Relaxed structures from a DFT study of CHCHCCHCHO adsorbed on Ru(0001)

They can include metastable forms and reference structures, such as a clean host or a free molecule. Learned potentials proposed many of the starting structures, and made any amorphous part.

A slab (C5H4ORu64), relaxed in rev-vdW-DF2 with the first 32 atoms held:
74
Lattice="10.8425 0 0 -5.4212 9.3898 0 0 0 22.5" pbc="T T F"
Ru 0 1.565 6
Ru 2.711 1.565 6
Ru 5.421 1.565 6
Ru 8.132 1.565 6
Ru -1.355 3.912 6
Ru 1.355 3.912 6
Ru 4.066 3.912 6
Ru 6.777 3.912 6
Ru -2.711 6.26 6
Ru 0 6.26 6
Ru 2.711 6.26 6
Ru 5.421 6.26 6
Ru -4.066 8.607 6
Ru -1.355 8.607 6
Ru 1.355 8.607 6
Ru 4.066 8.607 6
Ru 1.355 0.783 8.138
Ru 4.066 0.783 8.138
Ru 6.777 0.783 8.138
Ru 9.487 0.783 8.138
Ru 0 3.13 8.138
Ru 2.711 3.13 8.138
Ru 5.421 3.13 8.138
Ru 8.132 3.13 8.138
Ru -1.355 5.477 8.138
Ru 1.355 5.477 8.138
Ru 4.066 5.477 8.138
Ru 6.777 5.477 8.138
Ru -2.711 7.825 8.138
Ru 0 7.825 8.138
Ru 2.711 7.825 8.138
Ru 5.421 7.825 8.138
Ru 5.424 6.265 10.247
Ru 0.007 1.563 10.27
Ru 2.715 1.566 10.273
Ru 5.436 1.56 10.271
Ru 8.134 1.556 10.273
Ru -1.344 3.907 10.265
Ru 1.362 3.909 10.265
Ru 4.072 3.897 10.256
Ru 6.781 3.917 10.283
Ru -2.705 6.256 10.281
Ru 0.003 6.253 10.268
Ru 2.716 6.259 10.273
Ru -4.05 8.6 10.257
Ru -1.348 8.609 10.265
Ru 1.362 8.605 10.257
Ru 4.077 8.608 10.273
Ru 1.353 0.764 12.328
Ru 4.053 0.814 12.316
Ru 6.81 0.786 12.329
Ru 9.498 0.774 12.335
Ru -0.003 3.106 12.325
Ru 2.718 3.103 12.322
Ru 5.423 3.083 12.332
Ru 8.137 3.132 12.33
Ru -1.388 5.437 12.326
Ru -0.014 7.837 12.347
Ru -2.691 7.852 12.316
Ru 4.08 5.422 12.372
Ru 1.321 5.451 12.395
Ru 6.809 5.452 12.368
Ru 2.74 7.855 12.39
Ru 5.445 7.905 12.391
C 5.377 6.451 13.821
C 2.891 6.557 14.02
H 6.308 6.027 14.324
O 0.133 7.74 14.375
C 1.699 5.888 14.523
C 4.16 6.062 14.479
C 0.396 6.467 14.532
H -0.424 5.835 14.927
H 1.816 4.971 15.117
H 4.195 5.343 15.31

A slab (C5H4ORu64), relaxed in rev-vdW-DF2 with the first 32 atoms held:
74
Lattice="10.8425 0 0 -5.4212 9.3898 0 0 0 22.5" pbc="T T F"
Ru 0 1.565 6
Ru 2.711 1.565 6
Ru 5.421 1.565 6
Ru 8.132 1.565 6
Ru -1.355 3.912 6
Ru 1.355 3.912 6
Ru 4.066 3.912 6
Ru 6.777 3.912 6
Ru -2.711 6.26 6
Ru 0 6.26 6
Ru 2.711 6.26 6
Ru 5.421 6.26 6
Ru -4.066 8.607 6
Ru -1.355 8.607 6
Ru 1.355 8.607 6
Ru 4.066 8.607 6
Ru 1.355 0.783 8.138
Ru 4.066 0.783 8.138
Ru 6.777 0.783 8.138
Ru 9.487 0.783 8.138
Ru 0 3.13 8.138
Ru 2.711 3.13 8.138
Ru 5.421 3.13 8.138
Ru 8.132 3.13 8.138
Ru -1.355 5.477 8.138
Ru 1.355 5.477 8.138
Ru 4.066 5.477 8.138
Ru 6.777 5.477 8.138
Ru -2.711 7.825 8.138
Ru 0 7.825 8.138
Ru 2.711 7.825 8.138
Ru 5.421 7.825 8.138
Ru -1.346 3.92 10.238
Ru -2.693 6.256 10.236
Ru -0.005 1.56 10.267
Ru 2.714 1.563 10.27
Ru 5.423 1.552 10.276
Ru 8.139 1.566 10.274
Ru 1.363 3.908 10.278
Ru 4.058 3.894 10.255
Ru 6.79 3.914 10.271
Ru 5.447 6.25 10.259
Ru 0.009 6.259 10.274
Ru 2.705 6.261 10.27
Ru -4.053 8.604 10.263
Ru -1.356 8.601 10.281
Ru 1.357 8.601 10.294
Ru 4.065 8.601 10.265
Ru 4.029 0.749 12.333
Ru 1.352 0.784 12.322
Ru 6.766 0.769 12.347
Ru 9.514 0.802 12.324
Ru -0.028 3.122 12.326
Ru 2.67 3.102 12.326
Ru 1.312 5.446 12.331
Ru -1.382 5.466 12.32
Ru 4.047 5.453 12.336
Ru -2.72 7.805 12.324
Ru -0.032 7.807 12.333
Ru 5.444 7.851 12.344
Ru 5.399 3.087 12.382
Ru 8.124 3.101 12.407
Ru 6.766 5.483 12.392
Ru 2.7 7.818 12.384
C 6.898 2.672 13.99
C 5.656 4.867 14.033
C 4.253 6.976 14.161
H 5.251 7.632 14.196
O 3.145 7.613 14.443
C 5.886 3.529 14.526
C 4.479 5.584 14.486
H 7.013 1.719 14.556
H 3.764 5.115 15.174
H 5.266 3.163 15.358

A slab (C5H4ORu64), relaxed in rev-vdW-DF2 with the first 32 atoms held:
74
Lattice="10.8425 0 0 -5.4212 9.3898 0 0 0 22.5" pbc="T T F"
Ru 0 1.565 6
Ru 2.711 1.565 6
Ru 5.421 1.565 6
Ru 8.132 1.565 6
Ru -1.355 3.912 6
Ru 1.355 3.912 6
Ru 4.066 3.912 6
Ru 6.777 3.912 6
Ru -2.711 6.26 6
Ru 0 6.26 6
Ru 2.711 6.26 6
Ru 5.421 6.26 6
Ru -4.066 8.607 6
Ru -1.355 8.607 6
Ru 1.355 8.607 6
Ru 4.066 8.607 6
Ru 1.355 0.783 8.138
Ru 4.066 0.783 8.138
Ru 6.777 0.783 8.138
Ru 9.487 0.783 8.138
Ru 0 3.13 8.138
Ru 2.711 3.13 8.138
Ru 5.421 3.13 8.138
Ru 8.132 3.13 8.138
Ru -1.355 5.477 8.138
Ru 1.355 5.477 8.138
Ru 4.066 5.477 8.138
Ru 6.777 5.477 8.138
Ru -2.711 7.825 8.138
Ru 0 7.825 8.138
Ru 2.711 7.825 8.138
Ru 5.421 7.825 8.138
Ru 5.422 6.268 10.234
Ru -4.072 8.608 10.232
Ru 0.01 1.564 10.272
Ru 2.718 1.555 10.259
Ru 5.434 1.559 10.265
Ru 8.137 1.553 10.268
Ru -1.347 3.899 10.271
Ru 1.36 3.91 10.276
Ru 4.08 3.908 10.27
Ru 6.787 3.923 10.272
Ru -2.716 6.262 10.274
Ru 0.019 6.26 10.263
Ru 2.722 6.254 10.281
Ru -1.357 8.606 10.279
Ru 1.367 8.599 10.283
Ru 4.075 8.604 10.277
Ru 6.799 0.725 12.327
Ru 1.374 0.77 12.327
Ru 4.062 0.796 12.32
Ru 9.52 0.758 12.331
Ru 0.045 3.101 12.331
Ru 2.689 3.123 12.319
Ru 5.405 3.127 12.35
Ru 1.401 5.457 12.329
Ru 4.085 5.492 12.319
Ru 2.744 7.82 12.335
Ru 5.451 7.816 12.321
Ru 8.147 3.098 12.384
Ru -1.299 5.482 12.381
Ru 6.799 5.483 12.39
Ru -2.674 7.846 12.392
Ru 0.031 7.853 12.354
C -1.61 7.073 13.95
C 7.938 4.928 14.037
O 5.531 3.148 14.38
C 6.76 2.728 14.532
C 7.919 3.563 14.531
C -1.855 5.786 14.518
H -0.824 7.652 14.494
H 6.891 1.697 14.918
H 8.764 3.196 15.13
H -1.226 5.437 15.35

A slab (C5H4ORu64), relaxed in rev-vdW-DF2 with the first 32 atoms held:
74
Lattice="10.8425 0 0 -5.4212 9.3898 0 0 0 22.5" pbc="T T F"
Ru 0 1.565 6
Ru 2.711 1.565 6
Ru 5.421 1.565 6
Ru 8.132 1.565 6
Ru -1.355 3.912 6
Ru 1.355 3.912 6
Ru 4.066 3.912 6
Ru 6.777 3.912 6
Ru -2.711 6.26 6
Ru 0 6.26 6
Ru 2.711 6.26 6
Ru 5.421 6.26 6
Ru -4.066 8.607 6
Ru -1.355 8.607 6
Ru 1.355 8.607 6
Ru 4.066 8.607 6
Ru 1.355 0.783 8.138
Ru 4.066 0.783 8.138
Ru 6.777 0.783 8.138
Ru 9.487 0.783 8.138
Ru 0 3.13 8.138
Ru 2.711 3.13 8.138
Ru 5.421 3.13 8.138
Ru 8.132 3.13 8.138
Ru -1.355 5.477 8.138
Ru 1.355 5.477 8.138
Ru 4.066 5.477 8.138
Ru 6.777 5.477 8.138
Ru -2.711 7.825 8.138
Ru 0 7.825 8.138
Ru 2.711 7.825 8.138
Ru 5.421 7.825 8.138
Ru -1.364 8.603 10.246
Ru 0.001 1.561 10.277
Ru 2.719 1.562 10.277
Ru 5.426 1.557 10.284
Ru 8.136 1.566 10.273
Ru -1.352 3.905 10.252
Ru 1.356 3.907 10.27
Ru 4.073 3.913 10.263
Ru 6.788 3.908 10.271
Ru -0.003 6.25 10.269
Ru -2.699 6.251 10.284
Ru 2.725 6.262 10.254
Ru 5.428 6.258 10.27
Ru -4.067 8.604 10.257
Ru 1.371 8.609 10.267
Ru 4.069 8.604 10.269
Ru 1.32 0.808 12.321
Ru 6.811 0.822 12.331
Ru 9.487 0.788 12.323
Ru 0.005 3.092 12.323
Ru 2.719 3.102 12.316
Ru 5.423 3.132 12.33
Ru 8.144 3.153 12.338
Ru 4.106 5.449 12.32
Ru 6.787 5.481 12.339
Ru 5.452 7.826 12.327
Ru 4.071 0.833 12.364
Ru 1.389 5.426 12.37
Ru -1.373 5.474 12.427
Ru -2.799 7.801 12.39
Ru 2.706 7.817 12.378
Ru 0.015 7.871 12.358
C -1.523 8.512 13.809
C -0.323 6.353 14.011
H 3.781 0.148 14.299
O 2.466 7.465 14.391
C 0.859 5.613 14.471
C 2.172 6.187 14.532
C -0.57 7.678 14.485
H 0.729 4.633 14.939
H 2.974 5.539 14.938
H 0.041 8.086 15.301

A slab (C5H4ORu64), relaxed in rev-vdW-DF2 with the first 32 atoms held:
74
Lattice="10.8425 0 0 -5.4212 9.3898 0 0 0 22.5" pbc="T T F"
Ru 0 1.565 6
Ru 2.711 1.565 6
Ru 5.421 1.565 6
Ru 8.132 1.565 6
Ru -1.355 3.912 6
Ru 1.355 3.912 6
Ru 4.066 3.912 6
Ru 6.777 3.912 6
Ru -2.711 6.26 6
Ru 0 6.26 6
Ru 2.711 6.26 6
Ru 5.421 6.26 6
Ru -4.066 8.607 6
Ru -1.355 8.607 6
Ru 1.355 8.607 6
Ru 4.066 8.607 6
Ru 1.355 0.783 8.138
Ru 4.066 0.783 8.138
Ru 6.777 0.783 8.138
Ru 9.487 0.783 8.138
Ru 0 3.13 8.138
Ru 2.711 3.13 8.138
Ru 5.421 3.13 8.138
Ru 8.132 3.13 8.138
Ru -1.355 5.477 8.138
Ru 1.355 5.477 8.138
Ru 4.066 5.477 8.138
Ru 6.777 5.477 8.138
Ru -2.711 7.825 8.138
Ru 0 7.825 8.138
Ru 2.711 7.825 8.138
Ru 5.421 7.825 8.138
Ru 0 1.573 10.245
Ru -1.342 8.588 10.24
Ru 2.707 1.577 10.256
Ru 5.439 1.572 10.252
Ru 8.141 1.561 10.288
Ru -1.353 3.912 10.26
Ru 1.37 3.909 10.293
Ru 4.071 3.912 10.256
Ru 6.781 3.914 10.275
Ru -2.7 6.257 10.273
Ru 0.008 6.256 10.275
Ru 2.718 6.252 10.273
Ru 5.421 6.255 10.274
Ru -4.068 8.59 10.266
Ru 1.354 8.597 10.267
Ru 4.067 8.61 10.286
Ru 4.08 0.803 12.295
Ru 6.806 0.799 12.315
Ru 5.453 3.141 12.318
Ru 8.095 3.153 12.328
Ru -1.35 5.437 12.332
Ru 1.367 5.458 12.34
Ru 4.051 5.456 12.34
Ru 6.782 5.487 12.328
Ru -2.73 7.812 12.34
Ru 2.721 7.819 12.328
Ru 5.406 7.773 12.331
Ru 1.324 0.737 12.36
Ru 9.455 0.756 12.37
Ru 2.714 3.143 12.442
Ru -0.012 3.201 12.399
Ru 0 7.831 12.394
C 0.061 1.756 13.839
C 2.548 1.711 14.007
C -1.484 8.961 14.225
H 9.959 1.364 14.338
H -2.465 8.34 14.274
C 3.786 1.006 14.403
O -0.365 8.302 14.419
C 1.264 1.301 14.49
H 4.587 1.537 14.926
H 1.198 0.575 15.313
